Relaxed structures: TiAl(101) on Ga-ended Ti2GaC(0001) (211 MAX structure)

The metal film is strained to fit the substrate, and the learned potential PET-MAD placed it. DFT then relaxed the substrate's upper half and the film's two nearest planes, with the rest of the film rigid.

The substrate's slab alone (20 C, 20 Ga and 40 Ti atoms), relaxed in r2SCAN+rVV10:
80
Lattice="0 5.3021 0 -15.3059 0 0 0 0 31.3943" pbc="T T F"
Ti -13.776 0.883 5.5
Ti -10.715 0.883 5.5
Ti -7.654 0.883 5.5
Ti -4.592 0.883 5.5
Ti -1.531 0.883 5.5
Ti -12.245 3.534 5.5
Ti -9.184 3.534 5.5
Ti -6.123 3.534 5.5
Ti -3.062 3.534 5.5
Ti -0.001 3.534 5.5
C -12.246 -0.001 6.615
C -9.185 -0.001 6.615
C -6.124 -0.001 6.615
C -3.062 -0.001 6.615
C -0.001 -0.001 6.615
C -13.777 2.651 6.615
C -10.715 2.651 6.615
C -7.654 2.651 6.615
C -4.593 2.651 6.615
C -1.532 2.651 6.615
Ti -12.246 1.767 7.781
Ti -9.185 1.767 7.781
Ti -6.123 1.767 7.781
Ti -3.062 1.767 7.781
Ti -0.001 1.767 7.781
Ti -13.776 4.418 7.781
Ti -10.715 4.418 7.781
Ti -7.654 4.418 7.781
Ti -4.593 4.418 7.781
Ti -1.532 4.418 7.781
Ga -13.775 0.884 9.957
Ga -10.714 0.884 9.957
Ga -7.653 0.884 9.957
Ga -4.592 0.884 9.957
Ga -1.531 0.884 9.957
Ga -12.245 3.535 9.957
Ga -9.184 3.535 9.957
Ga -6.122 3.535 9.957
Ga -3.061 3.535 9.957
Ga 0 3.535 9.957
Ti -12.245 1.767 12.141
Ti -9.184 1.767 12.141
Ti -6.122 1.767 12.141
Ti -3.061 1.767 12.141
Ti 0 1.767 12.141
Ti -13.775 4.418 12.141
Ti -10.714 4.418 12.141
Ti -7.653 4.418 12.141
Ti -4.592 4.418 12.141
Ti -1.531 4.418 12.141
C -12.245 0 13.272
C -9.183 0 13.272
C -6.122 0 13.272
C -3.061 0 13.272
C 0 0 13.272
C -13.775 2.651 13.272
C -10.714 2.651 13.272
C -7.653 2.651 13.272
C -4.592 2.651 13.272
C -1.53 2.651 13.272
Ti -13.775 0.883 14.435
Ti -10.714 0.883 14.435
Ti -7.653 0.883 14.435
Ti -4.591 0.883 14.435
Ti -1.53 0.883 14.435
Ti -12.244 3.534 14.435
Ti -9.183 3.534 14.435
Ti -6.122 3.534 14.435
Ti -3.061 3.534 14.435
Ti 0 3.534 14.435
Ga -12.246 1.767 16.573
Ga -9.184 1.767 16.573
Ga -6.123 1.767 16.573
Ga -3.062 1.767 16.573
Ga -0.001 1.767 16.573
Ga -13.776 4.418 16.573
Ga -10.715 4.418 16.573
Ga -7.654 4.418 16.573
Ga -4.593 4.418 16.573
Ga -1.531 4.418 16.573

The strained film alone (24 Al and 24 Ti atoms), relaxed in r2SCAN+rVV10:
48
Lattice="0 5.3021 0 -15.3059 0 0 0 0 31.3943" pbc="T T F"
Al -11.67 0.904 18.685
Al -6.568 0.904 18.685
Al -1.466 0.904 18.685
Al -11.67 3.555 18.685
Al -6.568 3.555 18.685
Al -1.466 3.555 18.685
Ti -14.208 2.229 18.837
Ti -9.106 2.229 18.837
Ti -4.004 2.229 18.837
Ti -14.208 4.88 18.837
Ti -9.106 4.88 18.837
Ti -4.004 4.88 18.837
Al -13.238 0.905 21.097
Al -8.136 0.905 21.097
Al -3.034 0.905 21.097
Ti -10.691 2.23 21.126
Ti -5.589 2.23 21.126
Ti -0.487 2.23 21.126
Al -13.238 3.556 21.097
Al -8.136 3.556 21.097
Al -3.034 3.556 21.097
Ti -10.691 4.881 21.126
Ti -5.589 4.881 21.126
Ti -0.487 4.881 21.126
Al -14.859 0.905 23.434
Al -9.757 0.905 23.434
Al -4.655 0.905 23.434
Ti -12.308 2.23 23.434
Ti -7.206 2.23 23.434
Ti -2.104 2.23 23.434
Al -14.859 3.556 23.434
Al -9.757 3.556 23.434
Al -4.655 3.556 23.434
Ti -12.308 4.881 23.434
Ti -7.206 4.881 23.434
Ti -2.104 4.881 23.434
Al -11.408 0.905 25.742
Al -6.306 0.905 25.742
Al -1.204 0.905 25.742
Ti -13.959 2.23 25.742
Ti -8.857 2.23 25.742
Ti -3.755 2.23 25.742
Al -11.408 3.556 25.742
Al -6.306 3.556 25.742
Al -1.204 3.556 25.742
Ti -13.959 4.881 25.742
Ti -8.857 4.881 25.742
Ti -3.755 4.881 25.742
